Relaxed structures from a DFT study of Ir on Ru's site in Ru (P63/mmc)

They can include metastable forms and reference structures, such as a clean host or a free molecule. Learned potentials proposed many of the starting structures, and made any amorphous part.

A periodic cell (IrRu215), relaxed in r2SCAN:
216
Lattice="12.1703 -7.0265 0 0 -14.0531 0 0 0 -17.0541" pbc="T T T"
Ru 8.113 -17.175 -15.988
Ru 10.816 -17.171 -15.988
Ru 4.057 -14.834 -15.988
Ru 6.762 -14.833 -15.988
Ru 9.467 -14.836 -15.988
Ir 0 -12.492 -15.988
Ru 2.71 -12.492 -15.988
Ru 5.407 -12.492 -15.988
Ru 8.114 -12.492 -15.988
Ru 10.817 -12.492 -15.988
Ru 6.762 -10.15 -15.988
Ru 1.355 -10.144 -15.988
Ru 4.058 -10.149 -15.988
Ru 9.467 -10.147 -15.988
Ru 0 -7.807 -15.988
Ru 2.703 -7.809 -15.988
Ru 5.409 -7.807 -15.988
Ru 8.113 -7.807 -15.988
Ru 10.815 -7.812 -15.988
Ru 1.353 -5.465 -15.988
Ru 4.057 -5.465 -15.988
Ru 6.764 -5.465 -15.988
Ru 9.46 -5.466 -15.988
Ru 0 -3.124 -15.988
Ru 2.704 -3.121 -15.988
Ru 5.409 -3.124 -15.988
Ru 1.356 -0.785 -15.988
Ru 9.463 -17.955 -13.854
Ru 5.41 -15.615 -13.857
Ru 8.113 -15.614 -13.856
Ru 10.818 -15.614 -13.856
Ru 4.058 -13.272 -13.856
Ru 6.761 -13.272 -13.857
Ru 9.466 -13.273 -13.857
Ru 2.707 -10.929 -13.854
Ru 5.409 -10.93 -13.856
Ru 8.114 -10.93 -13.857
Ru 10.818 -10.93 -13.856
Ru 1.353 -8.587 -13.856
Ru 4.057 -8.588 -13.856
Ru 6.761 -8.588 -13.857
Ru 9.465 -8.589 -13.856
Ru 0 -6.245 -13.857
Ru 2.705 -6.246 -13.857
Ru 5.409 -6.245 -13.857
Ru 8.113 -6.246 -13.856
Ru 1.352 -3.904 -13.856
Ru 4.056 -3.904 -13.857
Ru 6.761 -3.904 -13.856
Ru 0 -1.565 -13.854
Ru 2.705 -1.562 -13.856
Ru 1.357 -13.275 -13.847
Ru 0 -10.925 -13.847
Ru 10.813 -6.249 -13.847
Ru 8.113 -17.176 -11.724
Ru 10.818 -17.175 -11.724
Ru 4.057 -14.834 -11.725
Ru 6.761 -14.834 -11.725
Ru 9.466 -14.834 -11.725
Ru 0 -12.492 -11.72
Ru 2.706 -12.492 -11.724
Ru 5.409 -12.492 -11.725
Ru 8.114 -12.492 -11.725
Ru 10.818 -12.492 -11.725
Ru 1.352 -10.148 -11.724
Ru 4.057 -10.149 -11.724
Ru 6.761 -10.15 -11.725
Ru 9.466 -10.15 -11.725
Ru 0 -7.807 -11.725
Ru 2.704 -7.807 -11.725
Ru 5.409 -7.807 -11.725
Ru 8.113 -7.808 -11.725
Ru 10.817 -7.808 -11.724
Ru 1.352 -5.465 -11.725
Ru 4.057 -5.465 -11.725
Ru 6.761 -5.465 -11.725
Ru 9.465 -5.466 -11.724
Ru 0 -3.123 -11.724
Ru 2.705 -3.123 -11.725
Ru 5.409 -3.123 -11.725
Ru 1.353 -0.781 -11.724
Ru 9.465 -17.956 -9.593
Ru 5.409 -15.615 -9.593
Ru 8.113 -15.614 -9.593
Ru 10.818 -15.614 -9.593
Ru 1.353 -13.273 -9.592
Ru 4.057 -13.272 -9.593
Ru 6.761 -13.272 -9.593
Ru 9.466 -13.272 -9.593
Ru 0 -10.93 -9.592
Ru 2.705 -10.93 -9.593
Ru 5.409 -10.93 -9.593
Ru 8.113 -10.93 -9.593
Ru 10.818 -10.93 -9.593
Ru 1.352 -8.588 -9.593
Ru 4.057 -8.588 -9.593
Ru 6.761 -8.588 -9.593
Ru 9.466 -8.588 -9.593
Ru 0 -6.246 -9.593
Ru 2.704 -6.246 -9.593
Ru 5.409 -6.246 -9.593
Ru 8.113 -6.246 -9.593
Ru 10.818 -6.246 -9.592
Ru 1.352 -3.904 -9.593
Ru 4.057 -3.904 -9.593
Ru 6.761 -3.904 -9.593
Ru 0 -1.562 -9.593
Ru 2.705 -1.562 -9.593
Ru 8.114 -17.176 -7.461
Ru 10.818 -17.176 -7.461
Ru 4.057 -14.834 -7.461
Ru 6.761 -14.834 -7.461
Ru 9.466 -14.834 -7.461
Ru 0 -12.492 -7.461
Ru 2.705 -12.492 -7.461
Ru 5.409 -12.492 -7.461
Ru 8.114 -12.492 -7.461
Ru 10.818 -12.492 -7.461
Ru 1.352 -10.149 -7.461
Ru 4.057 -10.149 -7.461
Ru 6.761 -10.149 -7.461
Ru 9.466 -10.15 -7.461
Ru 0 -7.807 -7.461
Ru 2.705 -7.807 -7.461
Ru 5.409 -7.807 -7.461
Ru 8.113 -7.807 -7.461
Ru 10.818 -7.807 -7.461
Ru 1.352 -5.465 -7.461
Ru 4.057 -5.465 -7.461
Ru 6.761 -5.465 -7.461
Ru 9.466 -5.465 -7.461
Ru 0 -3.123 -7.461
Ru 2.705 -3.123 -7.461
Ru 5.409 -3.123 -7.461
Ru 1.353 -0.781 -7.461
Ru 9.465 -17.956 -5.33
Ru 5.409 -15.615 -5.329
Ru 8.113 -15.614 -5.329
Ru 10.818 -15.614 -5.33
Ru 1.353 -13.273 -5.33
Ru 4.057 -13.272 -5.33
Ru 6.761 -13.272 -5.329
Ru 9.466 -13.272 -5.329
Ru 0 -10.93 -5.33
Ru 2.705 -10.93 -5.33
Ru 5.409 -10.93 -5.329
Ru 8.113 -10.93 -5.329
Ru 10.818 -10.93 -5.329
Ru 1.352 -8.588 -5.33
Ru 4.057 -8.588 -5.329
Ru 6.761 -8.588 -5.329
Ru 9.466 -8.588 -5.33
Ru 0 -6.246 -5.329
Ru 2.704 -6.246 -5.329
Ru 5.409 -6.246 -5.329
Ru 8.113 -6.246 -5.33
Ru 10.818 -6.246 -5.33
Ru 1.352 -3.904 -5.329
Ru 4.057 -3.904 -5.329
Ru 6.761 -3.904 -5.329
Ru 0 -1.562 -5.33
Ru 2.705 -1.562 -5.33
Ru 8.113 -17.176 -3.198
Ru 10.818 -17.175 -3.199
Ru 4.057 -14.834 -3.198
Ru 6.761 -14.834 -3.198
Ru 9.466 -14.834 -3.198
Ru 0 -12.492 -3.202
Ru 2.706 -12.492 -3.199
Ru 5.409 -12.492 -3.198
Ru 8.114 -12.492 -3.198
Ru 10.818 -12.492 -3.198
Ru 1.352 -10.148 -3.199
Ru 4.057 -10.149 -3.198
Ru 6.761 -10.15 -3.198
Ru 9.466 -10.15 -3.198
Ru 0 -7.807 -3.198
Ru 2.704 -7.807 -3.198
Ru 5.409 -7.807 -3.198
Ru 8.113 -7.808 -3.198
Ru 10.817 -7.808 -3.199
Ru 1.352 -5.465 -3.198
Ru 4.057 -5.465 -3.198
Ru 6.761 -5.465 -3.198
Ru 9.465 -5.466 -3.199
Ru 0 -3.123 -3.198
Ru 2.705 -3.123 -3.198
Ru 5.409 -3.123 -3.198
Ru 1.353 -0.781 -3.199
Ru 9.463 -17.955 -1.069
Ru 5.41 -15.615 -1.066
Ru 8.113 -15.614 -1.066
Ru 10.818 -15.614 -1.067
Ru 1.357 -13.275 -1.075
Ru 4.058 -13.272 -1.067
Ru 6.761 -13.272 -1.065
Ru 9.466 -13.273 -1.065
Ru 0 -10.925 -1.075
Ru 2.707 -10.929 -1.069
Ru 5.409 -10.93 -1.066
Ru 8.114 -10.93 -1.065
Ru 10.818 -10.93 -1.066
Ru 1.353 -8.587 -1.067
Ru 4.057 -8.588 -1.066
Ru 6.761 -8.588 -1.066
Ru 9.465 -8.589 -1.067
Ru 0 -6.245 -1.066
Ru 2.705 -6.246 -1.065
Ru 5.409 -6.245 -1.065
Ru 8.113 -6.246 -1.067
Ru 10.813 -6.249 -1.075
Ru 1.352 -3.904 -1.066
Ru 4.056 -3.904 -1.065
Ru 6.761 -3.904 -1.066
Ru 0 -1.565 -1.069
Ru 2.705 -1.562 -1.067
